Relaxed crystal structures

NaBaTiNbO6 (F-43m), relaxed in r2SCAN:
{"group": "F-43m", "cell": {"a": 7.941}, "sites": [["Na", "4a", 0, 0, 0], ["Ba", "4b", 0.5, 0.5, 0.5], ["Ti", "4c", 0.25, 0.25, 0.25], ["Nb", "4d", 0.75, 0.75, 0.75], ["O", "24g", 0.0012, 0.25, 0.25]]}

Ba2FeNbO6 (Fm-3m), relaxed in r2SCAN:
{"group": "Fm-3m", "cell": {"a": 8.116}, "sites": [["Ba", "8c", 0.25, 0.25, 0.25], ["Fe", "4a", 0, 0, 0], ["Nb", "4b", 0.5, 0.5, 0.5], ["O", "24e", 0.2534, 0, 0]]}

Sr2CrNbO6 (Fm-3m), relaxed in r2SCAN:
{"group": "Fm-3m", "cell": {"a": 7.881}, "sites": [["Sr", "8c", 0.25, 0.25, 0.25], ["Cr", "4a", 0, 0, 0], ["Nb", "4b", 0.5, 0.5, 0.5], ["O", "24e", 0.2492, 0, 0]]}

Sr2CrNbO6 (Fm-3m), relaxed in r2SCAN+U:
{"group": "Fm-3m", "cell": {"a": 7.889}, "sites": [["Sr", "8c", 0.25, 0.25, 0.25], ["Cr", "4a", 0, 0, 0], ["Nb", "4b", 0.5, 0.5, 0.5], ["O", "24e", 0.2496, 0, 0]]}

Ba2NbMoO6 (Fm-3m), relaxed in r2SCAN:
{"group": "Fm-3m", "cell": {"a": 8.191}, "sites": [["Ba", "8c", 0.25, 0.25, 0.25], ["Mo", "4a", 0, 0, 0], ["Nb", "4b", 0.5, 0.5, 0.5], ["O", "24e", 0.2549, 0, 0]]}

Sr2NbMoO6 (P21/c), relaxed in r2SCAN:
{"group": "P2_1/n", "cell": {"a": 5.682, "b": 5.679, "c": 8.041, "beta": 90.06}, "sites": [["Sr", "4e", 0.9983, 0.0188, 0.2498], ["Mo", "2c", 0, 0.5, 0], ["Nb", "2b", 0.5, 0, 0], ["O", "4e", 0.0463, 0.493, 0.2541], ["O", "4e", 0.7146, 0.2755, 0.0241], ["O", "4e", 0.775, 0.7848, 0.0237]]}

K2OsNbO6 (Fm-3m), relaxed in r2SCAN:
{"group": "Fm-3m", "cell": {"a": 7.885}, "sites": [["K", "8c", 0.25, 0.25, 0.25], ["Os", "4a", 0, 0, 0], ["Nb", "4b", 0.5, 0.5, 0.5], ["O", "24e", 0.2473, 0, 0]]}

K2RuNbO6 (Fm-3m), relaxed in r2SCAN:
{"group": "Fm-3m", "cell": {"a": 7.874}, "sites": [["K", "8c", 0.25, 0.25, 0.25], ["Ru", "4a", 0, 0, 0], ["Nb", "4b", 0.5, 0.5, 0.5], ["O", "24e", 0.2475, 0, 0]]}

KBaNbTcO6 (F-43m), relaxed in r2SCAN:
{"group": "F-43m", "cell": {"a": 8.029}, "sites": [["K", "4a", 0, 0, 0], ["Ba", "4b", 0.5, 0.5, 0.5], ["Tc", "4c", 0.25, 0.25, 0.25], ["Nb", "4d", 0.75, 0.75, 0.75], ["O", "24g", 0.9989, 0.25, 0.25]]}

Li2CrNbO4 (P63/mmc), relaxed in r2SCAN:
{"group": "P6_3/mmc", "cell": {"a": 2.899, "c": 20.013}, "sites": [["Cr", "2a", 0, 0, 0], ["Nb", "2c", "1/3", "2/3", 0.25], ["Li", "4f", "2/3", "1/3", 0.1197], ["O", "4f", "1/3", "2/3", 0.0543], ["O", "4e", 0, 0, 0.1838]]}

LiMgNbVO4 (Pnma), relaxed in r2SCAN:
{"group": "Pmcn", "cell": {"a": 2.954, "b": 4.987, "c": 20.662}, "sites": [["V", "4c", 0.25, 0.2431, -0.0005], ["Nb", "4c", 0.25, 0.5826, 0.2512], ["Li", "4c", 0.25, 0.9237, 0.1125], ["Mg", "4c", 0.75, 0.422, 0.1173], ["O", "4c", 0.25, 0.5847, 0.0632], ["O", "4c", 0.75, 0.0935, 0.0617], ["O", "4c", 0.25, 0.2539, 0.1822], ["O", "4c", 0.75, 0.7387, 0.1855]]}

Li2NbVO4 (P63/mmc), relaxed in r2SCAN:
{"group": "P6_3/mmc", "cell": {"a": 2.898, "c": 20.145}, "sites": [["V", "2a", 0, 0, 0], ["Nb", "2c", "1/3", "2/3", 0.25], ["Li", "4f", "2/3", "1/3", 0.1203], ["O", "4f", "1/3", "2/3", 0.0561], ["O", "4e", 0, 0, 0.1843]]}

Mn3Nb6O11 (P-3m1), relaxed in r2SCAN:
{"group": "P-3m1", "cell": {"a": 6.079, "c": 7.607}, "sites": [["Nb", "6i", 0.1544, 0.8456, 0.1495], ["Mn", "1b", 0, 0, 0.5], ["Mn", "2d", "1/3", "2/3", 0.57], ["O", "3e", 0.5, 0, 0], ["O", "6i", 0.8428, 0.1572, 0.3177], ["O", "2d", "1/3", "2/3", 0.3046]]}

BaSrNbMoO6 (F-43m), relaxed in r2SCAN:
{"group": "F-43m", "cell": {"a": 8.125}, "sites": [["Ba", "4a", 0, 0, 0], ["Sr", "4b", 0.5, 0.5, 0.5], ["Nb", "4c", 0.25, 0.25, 0.25], ["Mo", "4d", 0.75, 0.75, 0.75], ["O", "24g", 0.0042, 0.25, 0.25]]}

BaSrNbMoO6 (P4/nmm), relaxed in r2SCAN:
{"group": "P4/nmm", "origin": 2, "cell": {"a": 5.747, "c": 8.111}, "sites": [["Ba", "2a", 0.75, 0.25, 0], ["Sr", "2b", 0.75, 0.25, 0.5], ["Nb", "2c", 0.25, 0.25, 0.2555], ["Mo", "2c", 0.25, 0.25, 0.7483], ["O", "2c", 0.25, 0.25, 0.0062], ["O", "2c", 0.25, 0.25, 0.4986], ["O", "8j", 0.0044, 0.0044, 0.2576]]}

Sr2NbMoO6 (I4/m), relaxed in r2SCAN:
{"group": "I4/m", "cell": {"a": 5.661, "c": 8.098}, "sites": [["Mo", "2a", 0, 0, 0], ["Nb", "2b", 0, 0, 0.5], ["Sr", "4d", 0, 0.5, 0.25], ["O", "4e", 0, 0, 0.2537], ["O", "8h", 0.2961, 0.2136, 0]]}

BaSr3Nb2Mo2O12 (P-4), relaxed in r2SCAN:
{"group": "P-4", "cell": {"a": 5.707, "c": 8.107}, "sites": [["Ba", "1a", 0, 0, 0], ["Sr", "1b", 0, 0, 0.5], ["Sr", "1c", 0.5, 0.5, 0], ["Sr", "1d", 0.5, 0.5, 0.5], ["Mo", "2g", 0, 0.5, 0.7492], ["Nb", "2g", 0, 0.5, 0.2531], ["O", "2g", 0, 0.5, 0.0052], ["O", "2g", 0, 0.5, 0.4977], ["O", "4h", 0.2848, 0.7244, 0.7486], ["O", "4h", 0.7713, 0.7808, 0.7431]]}

BaSr3Nb2Mo2O12 (P-4), relaxed in r2SCAN+U:
{"group": "P-4", "cell": {"a": 5.717, "c": 8.168}, "sites": [["Ba", "1a", 0, 0, 0], ["Sr", "1b", 0, 0, 0.5], ["Sr", "1c", 0.5, 0.5, 0], ["Sr", "1d", 0.5, 0.5, 0.5], ["Mo", "2g", 0, 0.5, 0.7493], ["Nb", "2g", 0, 0.5, 0.2533], ["O", "2g", 0, 0.5, 0.0083], ["O", "2g", 0, 0.5, 0.495], ["O", "4h", 0.2965, 0.7178, 0.7493], ["O", "4h", 0.7781, 0.7927, 0.742]]}

Sr2NbMoO6 (P21/c), relaxed in r2SCAN+U:
{"group": "P2_1/n", "cell": {"a": 5.701, "b": 5.705, "c": 8.063, "beta": 90.08}, "sites": [["Sr", "4e", 0.9964, 0.0237, 0.2496], ["Mo", "2c", 0, 0.5, 0], ["Nb", "2b", 0.5, 0, 0], ["O", "4e", 0.0581, 0.4891, 0.2572], ["O", "4e", 0.7108, 0.2743, 0.031], ["O", "4e", 0.7735, 0.7882, 0.0296]]}

BaSr3Nb2Mo2O12 (P4/n), relaxed in r2SCAN:
{"group": "P4/n", "origin": 2, "cell": {"a": 5.707, "c": 16.204}, "sites": [["Ba", "2a", 0.25, 0.75, 0], ["Sr", "2b", 0.25, 0.75, 0.5], ["Sr", "4f", 0.25, 0.75, 0.2502], ["Nb", "2c", 0.25, 0.25, 0.1283], ["Mo", "2c", 0.25, 0.25, 0.3758], ["Nb", "2c", 0.25, 0.25, 0.6246], ["Mo", "2c", 0.25, 0.25, 0.8732], ["O", "2c", 0.25, 0.25, 0.0029], ["O", "2c", 0.25, 0.25, 0.2504], ["O", "2c", 0.25, 0.25, 0.5021], ["O", "2c", 0.25, 0.25, 0.7471], ["O", "8g", 0.5042, 0.4875, 0.1295], ["O", "8g", 0.5339, 0.4561, 0.6244]]}

BaSr3Nb2Mo2O12 (P222), relaxed in r2SCAN:
{"group": "P222", "cell": {"a": 5.715, "b": 5.68, "c": 8.11}, "sites": [["Ba", "1a", 0, 0, 0], ["Sr", "1d", 0, 0, 0.5], ["Sr", "1e", 0.5, 0.5, 0], ["Sr", "1h", 0.5, 0.5, 0.5], ["Mo", "2s", 0, 0.5, 0.7483], ["Nb", "2r", 0.5, 0, 0.7479], ["O", "1c", 0, 0.5, 0], ["O", "1g", 0, 0.5, 0.5], ["O", "1b", 0.5, 0, 0], ["O", "1f", 0.5, 0, 0.5], ["O", "4u", 0.274, 0.7357, 0.7478], ["O", "4u", 0.7597, 0.7699, 0.7445]]}

BaSr3Nb2Mo2O12 (R32), relaxed in r2SCAN:
{"group": "R32", "cell": {"a": 5.728, "c": 27.91}, "sites": [["Ba", "3a", 0, 0, 0], ["Sr", "3b", 0, 0, 0.5], ["Sr", "6c", 0, 0, 0.2441], ["Mo", "6c", 0, 0, 0.1256], ["Nb", "6c", 0, 0, 0.3767], ["O", "9d", 0.5216, 0, 0], ["O", "9e", 0.5453, 0, 0.5], ["O", "18f", 0.4582, -0.0097, 0.2507]]}
